Relaxed surfaces of Zn2Mg5NiO8 (P4/mmm)

Miller indices refer to the conventional cell with roughly a = 4.2 Å, c = 8.4 Å. A slab's termination, or an adsorbate's site, needn't be the most stable one. Unless it was free, the lattice is the bulk crystal's, which may come from another functional.

A (001) slab (20 Mg, 4 Ni, 32 O and 8 Zn atoms), relaxed in r2SCAN+U with the first 32 atoms held:
64
Lattice="5.9675 0 0 0 5.9675 0 0 0 29.0799" pbc="T T F"
Mg 0 0 11.379
Ni 2.984 0 11.379
O 1.492 1.492 11.379
O 4.476 1.492 11.379
Ni 0 2.984 11.379
Mg 2.984 2.984 11.379
O 1.492 4.476 11.379
O 4.476 4.476 11.379
O 0 0 13.463
O 2.984 0 13.476
Mg 1.492 1.492 13.481
Mg 4.476 1.492 13.481
O 0 2.984 13.476
O 2.984 2.984 13.463
Mg 1.492 4.476 13.481
Mg 4.476 4.476 13.481
Zn 0 0 15.599
Zn 2.984 0 15.599
O 1.492 1.492 15.599
O 4.476 1.492 15.599
Zn 0 2.984 15.599
Zn 2.984 2.984 15.599
O 1.492 4.476 15.599
O 4.476 4.476 15.599
O 0 0 17.734
O 2.984 0 17.721
Mg 1.492 1.492 17.716
Mg 4.476 1.492 17.716
O 0 2.984 17.721
O 2.984 2.984 17.734
Mg 1.492 4.476 17.716
Mg 4.476 4.476 17.716
Zn 0 0 7.179
Zn 2.984 0 7.161
O 1.492 1.492 7.153
O 4.476 1.492 7.153
Zn 0 2.984 7.161
Zn 2.984 2.984 7.179
O 1.492 4.476 7.153
O 4.476 4.476 7.153
O 0 0 9.3
O 2.984 0 9.288
Mg 1.492 1.492 9.279
Mg 4.476 1.492 9.279
O 0 2.984 9.288
O 2.984 2.984 9.3
Mg 1.492 4.476 9.279
Mg 4.476 4.476 9.279
Mg 0 0 19.817
Ni 2.984 0 19.829
O 1.492 1.492 19.808
O 4.476 1.492 19.808
Ni 0 2.984 19.829
Mg 2.984 2.984 19.817
O 1.492 4.476 19.808
O 4.476 4.476 19.808
O 0 0 21.919
O 2.984 0 21.943
Mg 1.492 1.492 21.869
Mg 4.476 1.492 21.869
O 0 2.984 21.943
O 2.984 2.984 21.919
Mg 1.492 4.476 21.869
Mg 4.476 4.476 21.869
